Relaxed structures: MgAg2GeTe4

Films of MgAg2GeTe4 with (100) faces were cut to different thicknesses. Each has the bulk's composition, and bare surfaces. Indices refer to the conventional cell of the ordered crystal (I-42m). The in-plane lattice was held at the bulk's, and all atoms relaxed.

The (100) surface of MgAg2GeTe4 (I-42m), 6.3 Å film, relaxed in HSE06:
16
Lattice="12.7792 0 0 0 6.3409 0 0 0 19.1479" pbc="T T F"
Te 11.205 1.859 6.624
Te 1.574 4.482 6.624
Mg 0 0 7.848
Ge 0 3.17 8.187
Ag 10.057 0.354 8.704
Ag 2.722 5.987 8.704
Te 7.643 1.512 9.222
Te 5.136 4.829 9.222
Te 1.254 1.659 9.926
Te 11.526 4.682 9.926
Ag 3.668 2.817 10.444
Ag 9.111 3.524 10.444
Ge 6.39 0 10.961
Mg 6.39 3.17 11.3
Te 4.816 1.311 12.524
Te 7.963 5.03 12.524

The (100) surface of MgAg2GeTe4 (I-42m), 6.3 Å film, relaxed in PBEsol:
16
Lattice="12.4261 0 0 0 6.3303 0 0 0 19.1479" pbc="T T F"
Te 10.819 1.884 6.638
Te 1.607 4.446 6.638
Mg 0 0 7.787
Ge 0 3.165 8.211
Ag 9.827 0.361 8.73
Ag 2.599 5.969 8.73
Te 7.459 1.528 9.186
Te 4.967 4.802 9.186
Te 1.246 1.637 9.962
Te 11.18 4.693 9.962
Ag 3.614 2.804 10.418
Ag 8.812 3.526 10.418
Ge 6.213 0 10.937
Mg 6.213 3.165 11.361
Te 4.606 1.281 12.51
Te 7.82 5.049 12.51

The (100) surface of MgAg2GeTe4 (I-42m), 6.3 Å film, relaxed in r2SCAN:
16
Lattice="12.7276 0 0 0 6.3432 0 0 0 19.1479" pbc="T T F"
Te 11.144 1.86 6.642
Te 1.583 4.483 6.642
Mg 0 0 7.874
Ge 0 3.172 8.208
Ag 10.047 0.349 8.739
Ag 2.681 5.994 8.739
Te 7.63 1.506 9.182
Te 5.098 4.837 9.182
Te 1.266 1.665 9.966
Te 11.461 4.678 9.966
Ag 3.683 2.823 10.409
Ag 9.044 3.52 10.409
Ge 6.364 0 10.94
Mg 6.364 3.172 11.274
Te 4.781 1.311 12.506
Te 7.947 5.032 12.506

The (100) surface of MgAg2GeTe4 (I-42m), 9.5 Å film, relaxed in HSE06:
24
Lattice="12.7792 0 0 0 6.3409 0 0 0 22.313" pbc="T T F"
Te 10.992 2.205 6.3
Te 1.788 4.136 6.3
Ge 0 3.17 7.834
Ag 10.65 0.162 7.863
Ag 2.129 6.179 7.863
Mg 6.39 3.17 9.119
Te 8.119 1.222 9.546
Te 4.66 5.119 9.546
Te 1.487 1.747 9.551
Te 11.292 4.594 9.551
Mg 0 0 11.157
Ge 6.39 0 11.157
Ag 3.376 3.17 11.157
Ag 9.403 3.17 11.157
Te 4.66 1.222 12.767
Te 11.292 1.747 12.762
Te 1.487 4.594 12.762
Te 8.119 5.119 12.767
Mg 6.39 3.17 13.194
Ag 2.129 0.162 14.45
Ge 0 3.17 14.479
Ag 10.65 6.179 14.45
Te 1.788 2.205 16.013
Te 10.992 4.136 16.013

The (100) surface of MgAg2GeTe4 (I-42m), 9.5 Å film, relaxed in PBEsol:
24
Lattice="12.4261 0 0 0 6.3303 0 0 0 22.313" pbc="T T F"
Te 10.686 2.138 6.413
Te 1.74 4.192 6.413
Ge 0 3.165 7.964
Ag 10.386 0.203 8.077
Ag 2.04 6.127 8.077
Mg 6.213 3.165 9.448
Te 7.992 1.183 9.48
Te 4.434 5.147 9.48
Te 1.546 1.795 9.666
Te 10.88 4.535 9.666
Mg 0 0 11.157
Ge 6.213 0 11.157
Ag 3.591 3.165 11.157
Ag 8.835 3.165 11.157
Te 10.88 1.795 12.647
Te 1.546 4.535 12.647
Te 4.434 1.183 12.833
Te 7.992 5.147 12.833
Mg 6.213 3.165 12.865
Ag 2.04 0.203 14.236
Ag 10.386 6.127 14.236
Ge 0 3.165 14.349
Te 1.74 2.138 15.9
Te 10.686 4.192 15.9

The (100) surface of MgAg2GeTe4 (I-42m), 9.5 Å film, relaxed in r2SCAN:
24
Lattice="12.7276 0 0 0 6.3432 0 0 0 22.313" pbc="T T F"
Te 10.977 2.161 6.312
Te 1.751 4.182 6.312
Ge 0 3.172 7.865
Ag 10.608 0.204 7.969
Ag 2.12 6.139 7.969
Mg 6.364 3.172 9.205
Te 8.124 1.212 9.499
Te 4.603 5.132 9.499
Te 1.519 1.769 9.594
Te 11.209 4.575 9.594
Mg 0 0 11.157
Ge 6.364 0 11.157
Ag 3.505 3.172 11.157
Ag 9.223 3.172 11.157
Te 11.209 1.769 12.719
Te 1.519 4.575 12.719
Te 4.603 1.212 12.814
Te 8.124 5.132 12.814
Mg 6.364 3.172 13.108
Ag 2.12 0.204 14.344
Ag 10.608 6.139 14.344
Ge 0 3.172 14.448
Te 1.751 2.161 16.001
Te 10.977 4.182 16.001

The (100) surface of MgAg2GeTe4 (I-42m), 12.7 Å film, relaxed in HSE06:
32
Lattice="12.7792 0 0 0 6.3409 0 0 0 25.4781" pbc="T T F"
Te 11.001 2.125 6.32
Te 1.778 4.216 6.32
Ge 0 3.17 7.764
Ag 10.489 0.216 8.034
Ag 2.291 6.125 8.034
Te 7.95 1.246 9.441
Te 4.829 5.094 9.441
Te 1.443 1.777 9.568
Te 11.337 4.564 9.568
Mg 6.39 3.17 10.629
Ag 9.521 2.981 10.913
Ag 3.258 3.359 10.913
Mg 0 0 11.085
Ge 6.39 0 11.103
Te 4.839 1.586 12.571
Te 7.94 4.755 12.571
Te 11.229 1.584 12.907
Te 1.551 4.757 12.907
Ge 0 3.17 14.375
Mg 6.39 3.17 14.393
Ag 3.131 0.189 14.565
Ag 9.648 6.152 14.565
Mg 0 0 14.85
Te 7.832 1.393 15.91
Te 4.947 4.947 15.91
Te 1.56 1.924 16.037
Te 11.219 4.417 16.037
Ag 4.099 2.954 17.444
Ag 8.68 3.386 17.444
Ge 6.39 0 17.714
Te 4.612 1.045 19.158
Te 8.167 5.295 19.158

The (100) surface of MgAg2GeTe4 (I-42m), 12.7 Å film, relaxed in PBEsol:
32
Lattice="12.4261 0 0 0 6.3303 0 0 0 25.4781" pbc="T T F"
Te 10.669 2.066 6.414
Te 1.757 4.264 6.414
Ge 0 3.165 7.856
Ag 10.219 0.275 8.234
Ag 2.207 6.055 8.234
Te 7.792 1.241 9.398
Te 4.634 5.089 9.398
Te 1.455 1.802 9.644
Te 10.971 4.528 9.644
Mg 6.213 3.165 10.641
Ag 9.157 2.975 10.978
Ag 3.269 3.355 10.978
Mg 0 0 11.122
Ge 6.213 0 11.088
Te 4.624 1.568 12.616
Te 7.802 4.763 12.616
Te 10.837 1.598 12.862
Te 1.589 4.733 12.862
Ge 0 3.165 14.39
Mg 6.213 3.165 14.356
Ag 2.944 0.19 14.5
Ag 9.482 6.141 14.5
Mg 0 0 14.837
Te 7.668 1.363 15.834
Te 4.758 4.967 15.834
Te 1.579 1.924 16.08
Te 10.847 4.406 16.08
Ag 4.006 2.89 17.244
Ag 8.42 3.44 17.244
Ge 6.213 0 17.622
Te 4.456 1.099 19.064
Te 7.97 5.232 19.064

The (100) surface of MgAg2GeTe4 (I-42m), 12.7 Å film, relaxed in r2SCAN:
32
Lattice="12.7276 0 0 0 6.3432 0 0 0 25.4781" pbc="T T F"
Te 10.98 2.077 6.346
Te 1.748 4.266 6.346
Ge 0 3.172 7.795
Ag 10.437 0.277 8.167
Ag 2.291 6.066 8.167
Te 7.932 1.249 9.397
Te 4.795 5.094 9.397
Te 1.451 1.786 9.611
Te 11.277 4.558 9.611
Mg 6.364 3.172 10.626
Ag 9.46 2.949 10.922
Ag 3.268 3.394 10.922
Mg 0 0 11.118
Ge 6.364 0 11.078
Te 4.784 1.598 12.565
Te 7.944 4.745 12.565
Te 11.148 1.573 12.913
Te 1.58 4.77 12.913
Ge 0 3.172 14.4
Mg 6.364 3.172 14.36
Ag 3.096 0.223 14.556
Ag 9.631 6.121 14.556
Mg 0 0 14.852
Te 7.815 1.386 15.868
Te 4.913 4.957 15.868
Te 1.568 1.922 16.082
Te 11.159 4.421 16.082
Ag 4.073 2.894 17.311
Ag 8.655 3.449 17.311
Ge 6.364 0 17.683
Te 4.616 1.095 19.132
Te 8.112 5.248 19.132

The (100) surface of MgAg2GeTe4 (I-42m), 15.8 Å film, relaxed in HSE06:
40
Lattice="12.7792 0 0 0 6.3409 0 0 0 28.6432" pbc="T T F"
Te 10.94 2.248 6.309
Te 1.839 4.093 6.309
Ge 0 3.17 7.782
Ag 10.592 0.201 7.874
Ag 2.187 6.14 7.874
Te 7.989 1.251 9.46
Te 1.429 1.704 9.532
Te 11.35 4.637 9.532
Te 4.79 5.09 9.46
Mg 6.39 3.17 10.573
Ag 9.542 3.052 10.914
Ag 3.237 3.289 10.914
Ge 6.39 0 11.082
Mg 0 0 11.188
Te 4.852 1.556 12.598
Te 7.927 4.785 12.598
Te 11.198 1.735 12.81
Te 1.581 4.606 12.81
Ag 3.077 0 14.322
Ag 9.702 0 14.322
Ge 0 3.17 14.322
Mg 6.39 3.17 14.322
Te 1.581 1.735 15.834
Te 11.198 4.606 15.834
Te 7.927 1.556 16.045
Te 4.852 4.785 16.045
Mg 0 0 17.455
Ge 6.39 0 17.562
Ag 3.237 3.052 17.729
Ag 9.542 3.289 17.729
Mg 6.39 3.17 18.071
Te 11.35 1.704 19.111
Te 1.429 4.637 19.111
Te 4.79 1.251 19.183
Te 7.989 5.09 19.183
Ag 2.187 0.201 20.769
Ag 10.592 6.14 20.769
Ge 0 3.17 20.861
Te 1.839 2.248 22.335
Te 10.94 4.093 22.335

The (100) surface of MgAg2GeTe4 (I-42m), 15.8 Å film, relaxed in PBEsol:
40
Lattice="12.4261 0 0 0 6.3303 0 0 0 28.6432" pbc="T T F"
Te 10.598 2.214 6.431
Te 1.828 4.116 6.431
Ge 0 3.165 7.912
Ag 10.295 0.284 8.112
Ag 2.131 6.047 8.112
Te 7.861 1.245 9.41
Te 4.565 5.085 9.41
Te 1.443 1.716 9.639
Te 10.983 4.614 9.639
Mg 6.213 3.165 10.564
Ge 6.213 0 11.044
Ag 9.146 3.068 10.981
Ag 3.28 3.262 10.981
Mg 0 0 11.272
Te 4.668 1.527 12.64
Te 7.758 4.804 12.64
Te 10.814 1.745 12.8
Te 1.613 4.586 12.8
Ag 2.992 0 14.322
Ag 9.435 0 14.322
Ge 0 3.165 14.322
Mg 6.213 3.165 14.322
Te 1.613 1.745 15.844
Te 10.814 4.586 15.844
Te 7.758 1.527 16.003
Te 4.668 4.804 16.003
Mg 0 0 17.372
Ge 6.213 0 17.599
Ag 3.28 3.068 17.662
Ag 9.146 3.262 17.662
Mg 6.213 3.165 18.079
Te 10.983 1.716 19.004
Te 1.443 4.614 19.004
Te 4.565 1.245 19.233
Te 7.861 5.085 19.233
Ag 2.131 0.284 20.531
Ag 10.295 6.047 20.531
Ge 0 3.165 20.731
Te 1.828 2.214 22.212
Te 10.598 4.116 22.212

The (100) surface of MgAg2GeTe4 (I-42m), 15.8 Å film, relaxed in r2SCAN:
40
Lattice="12.7276 0 0 0 6.3432 0 0 0 28.6432" pbc="T T F"
Te 10.911 2.215 6.331
Te 1.816 4.128 6.331
Ge 0 3.172 7.818
Ag 10.523 0.27 8.012
Ag 2.205 6.073 8.012
Te 7.985 1.254 9.414
Te 4.742 5.089 9.414
Te 1.443 1.711 9.576
Te 11.285 4.633 9.576
Mg 6.364 3.172 10.571
Ag 9.45 3.044 10.928
Ag 3.278 3.299 10.928
Ge 6.364 0 11.047
Mg 0 0 11.223
Te 4.816 1.559 12.604
Te 7.912 4.785 12.604
Te 11.127 1.734 12.806
Te 1.601 4.609 12.806
Ag 3.08 0 14.322
Ag 9.647 0 14.322
Ge 0 3.172 14.322
Mg 6.364 3.172 14.322
Te 1.601 1.734 15.837
Te 11.127 4.609 15.837
Te 7.912 1.559 16.039
Te 4.816 4.785 16.039
Mg 0 0 17.42
Ge 6.364 0 17.596
Ag 3.278 3.044 17.715
Ag 9.45 3.299 17.715
Mg 6.364 3.172 18.073
Te 11.285 1.711 19.067
Te 1.443 4.633 19.067
Te 4.742 1.254 19.229
Te 7.985 5.089 19.229
Ag 2.205 0.27 20.631
Ag 10.523 6.073 20.631
Ge 0 3.172 20.825
Te 1.816 2.215 22.312
Te 10.911 4.128 22.312
